Relaxed structures: P63/mmc Mg(0001) on Pnma CaTiO3(001)

10 cells of Mg(0001) on 2 of CaTiO3(001), with [1-100] along [100]; the film is strained by +0.0% and −3.0% in the plane and +0.8% along its normal. The learned potential PET-MAD placed the film on the substrate, for up to three pairs of terminations. DFT then relaxed up to 6 Å on each side of the interface, with the rest of the substrate held and the rest of the film rigid, and the same atoms of each slab alone.

The interface (Ca28Mg50O84Ti28), relaxed in r2SCAN+rVV10:
190
Lattice="5.4441 0 0 0 15.2399 0 0 0 44.8" pbc="T T F"
O 1.772 0.066 7.284
O 1.772 3.748 7.284
O 1.772 7.685 7.284
O 1.772 11.368 7.284
O 5.259 5.718 7.758
O 5.259 13.337 7.758
Ca 2.885 5.718 7.983
Ca 2.885 13.338 7.983
Ca 2.925 1.908 8.194
O 5.277 1.907 8.222
Ti 0.283 3.86 8.211
Ti 0.284 7.574 8.21
Ca 2.925 9.528 8.194
O 5.277 9.527 8.222
Ti 0.283 11.48 8.211
Ti 0.284 15.194 8.21
O 3.809 4.017 9.291
O 3.809 7.417 9.292
O 3.809 11.637 9.291
O 3.809 15.037 9.292
O 1.05 4.062 9.839
O 1.051 7.368 9.837
O 1.05 11.682 9.839
O 1.051 14.988 9.837
O 2.573 1.905 10.469
O 2.573 9.525 10.469
Ti 2.793 0.005 10.845
Ti 2.794 3.811 10.846
Ti 2.793 7.625 10.845
Ti 2.794 11.431 10.846
Ca 0.244 1.906 10.92
Ca 5.234 5.717 10.862
Ca 0.244 9.526 10.92
Ca 5.234 13.337 10.862
O 2.837 5.715 11.26
O 2.837 13.335 11.26
O 4.298 0.312 11.994
O 4.297 3.498 11.994
O 4.298 7.932 11.994
O 4.297 11.118 11.994
O 1.579 0.304 12.431
O 1.579 3.506 12.431
O 1.579 7.924 12.431
O 1.579 11.126 12.431
O 0.099 5.715 13.145
O 0.099 13.335 13.145
Ca 2.947 1.905 13.509
Ca 2.947 9.525 13.509
Ti 0 0 13.553
Ti 0 3.81 13.553
Ca 2.497 5.715 13.597
Ti 0 7.62 13.553
Ti 0 11.43 13.553
Ca 2.497 13.335 13.597
O 5.345 1.905 13.961
O 5.345 9.525 13.961
O 3.865 4.114 14.675
O 3.865 7.316 14.675
O 3.865 11.734 14.675
O 3.865 14.936 14.675
O 1.143 4.114 15.112
O 1.143 7.316 15.112
O 1.143 11.734 15.112
O 1.143 14.936 15.112
O 2.623 1.905 15.826
O 2.623 9.525 15.826
Ti 2.722 0 16.234
Ti 2.722 3.81 16.234
Ca 5.219 5.715 16.19
Ti 2.722 7.62 16.234
Ti 2.722 11.43 16.234
Ca 5.219 13.335 16.19
Ca 0.225 1.905 16.278
Ca 0.225 9.525 16.278
O 2.821 5.715 16.642
O 2.821 13.335 16.642
O 4.302 0.304 17.356
O 4.302 3.506 17.356
O 4.302 7.924 17.356
O 4.302 11.126 17.356
O 1.579 0.304 17.793
O 1.579 3.506 17.793
O 1.579 7.924 17.793
O 1.579 11.126 17.793
O 0.099 5.715 18.507
O 0.099 13.335 18.507
Ti 0 0 18.915
Ca 2.947 1.905 18.871
Ti 0 3.81 18.915
Ti 0 7.62 18.915
Ca 2.947 9.525 18.871
Ti 0 11.43 18.915
Ca 2.497 5.715 18.959
Ca 2.497 13.335 18.959
O 5.345 1.905 19.323
O 5.345 9.525 19.323
O 3.852 4.098 20.06
O 3.852 7.332 20.06
O 3.844 11.721 20.062
O 3.844 14.949 20.061
O 1.128 4.096 20.531
O 1.128 7.334 20.531
O 1.104 11.718 20.549
O 1.104 14.952 20.549
O 2.611 1.895 21.269
O 2.611 9.535 21.269
Ca 5.197 5.715 21.515
Ca 0.224 1.904 21.557
Ti 2.69 3.826 21.59
Ti 2.69 7.605 21.59
Ca 0.224 9.526 21.558
Ti 2.703 11.44 21.553
Ca 5.194 13.335 21.555
Ti 2.703 15.23 21.553
O 2.863 5.715 22.019
O 2.829 13.335 21.99
O 4.381 3.475 22.698
O 4.381 7.954 22.699
O 4.336 0.256 22.76
O 4.336 11.174 22.761
O 1.656 0.243 23.318
O 1.67 3.535 23.292
O 1.669 7.895 23.292
O 1.655 11.187 23.319
O 0.198 5.715 23.887
O 0.136 13.335 24.093
Ti 0.027 0.047 24.202
Ca 2.97 1.946 24.198
Ti 5.374 3.825 24.201
Ti 5.375 7.605 24.203
Ca 2.971 9.483 24.198
Ti 0.027 11.382 24.203
Ca 2.666 13.335 24.227
Ca 2.613 5.715 24.281
O 5.314 1.85 24.807
O 5.314 9.582 24.808
O 3.939 4.088 25.318
O 3.939 7.342 25.317
O 3.969 11.777 25.673
O 3.969 14.894 25.672
Mg 5.092 13.336 26.424
Mg 4.875 1.186 26.772
Mg 4.874 10.246 26.773
Mg 2.322 11.693 27.009
Mg 2.322 14.979 27.008
Mg 4.478 4.194 27.21
Mg 4.477 7.239 27.21
Mg 1.884 2.738 27.39
Mg 1.882 8.695 27.39
Mg 1.659 5.717 27.508
Mg 0.205 11.805 29.588
Mg 0.205 14.868 29.588
Mg 2.938 13.336 29.683
Mg 2.914 1.143 29.772
Mg 0.109 2.662 29.791
Mg 0.109 8.771 29.791
Mg 2.914 10.29 29.772
Mg 2.818 4.188 29.899
Mg 0.04 5.717 29.91
Mg 2.818 7.245 29.899
Mg 4.624 1.145 32.389
Mg 1.901 2.669 32.389
Mg 4.624 4.193 32.389
Mg 1.901 5.717 32.389
Mg 4.624 7.241 32.389
Mg 1.901 8.765 32.389
Mg 4.624 10.289 32.389
Mg 1.901 11.813 32.389
Mg 4.624 13.337 32.389
Mg 1.901 14.861 32.389
Mg 2.848 1.14 35
Mg 0.126 2.664 35
Mg 2.848 4.188 35
Mg 0.126 5.712 35
Mg 2.848 7.236 35
Mg 0.126 8.76 35
Mg 2.848 10.284 35
Mg 0.126 11.808 35
Mg 2.848 13.332 35
Mg 0.126 14.856 35
Mg 4.624 1.147 37.634
Mg 1.902 2.671 37.634
Mg 4.624 4.195 37.634
Mg 1.902 5.719 37.634
Mg 4.624 7.243 37.634
Mg 1.902 8.767 37.634
Mg 4.624 10.291 37.634
Mg 1.902 11.815 37.634
Mg 4.624 13.339 37.634
Mg 1.902 14.862 37.634

The strained slab of P63/mmc Mg(0001) alone (Mg50), relaxed in r2SCAN+rVV10:
50
Lattice="5.4441 0 0 0 15.2399 0 0 0 24" pbc="T T F"
Mg 4.563 1.157 6.76
Mg 1.841 2.678 6.757
Mg 4.565 4.204 6.757
Mg 1.844 5.725 6.757
Mg 4.563 7.248 6.757
Mg 1.838 8.771 6.765
Mg 4.561 10.295 6.76
Mg 1.841 11.82 6.758
Mg 4.561 13.341 6.759
Mg 1.838 14.869 6.761
Mg 2.795 1.143 9.392
Mg 0.074 2.668 9.393
Mg 2.797 4.19 9.392
Mg 0.075 5.716 9.391
Mg 2.797 7.239 9.392
Mg 0.074 8.764 9.394
Mg 2.798 10.287 9.394
Mg 0.074 11.811 9.394
Mg 2.794 13.336 9.392
Mg 0.071 14.859 9.393
Mg 4.56 1.145 11.998
Mg 1.838 2.669 11.998
Mg 4.56 4.193 11.998
Mg 1.838 5.717 11.998
Mg 4.56 7.241 11.998
Mg 1.838 8.765 11.998
Mg 4.56 10.289 11.998
Mg 1.838 11.813 11.998
Mg 4.56 13.337 11.998
Mg 1.838 14.861 11.998
Mg 2.784 1.14 14.61
Mg 0.062 2.664 14.61
Mg 2.784 4.188 14.61
Mg 0.062 5.712 14.61
Mg 2.784 7.236 14.61
Mg 0.062 8.76 14.61
Mg 2.784 10.284 14.61
Mg 0.062 11.808 14.61
Mg 2.784 13.332 14.61
Mg 0.062 14.856 14.61
Mg 4.56 1.147 17.243
Mg 1.838 2.671 17.243
Mg 4.56 4.195 17.243
Mg 1.838 5.719 17.243
Mg 4.56 7.243 17.243
Mg 1.838 8.767 17.243
Mg 4.56 10.291 17.243
Mg 1.838 11.815 17.243
Mg 4.56 13.339 17.243
Mg 1.838 14.862 17.243
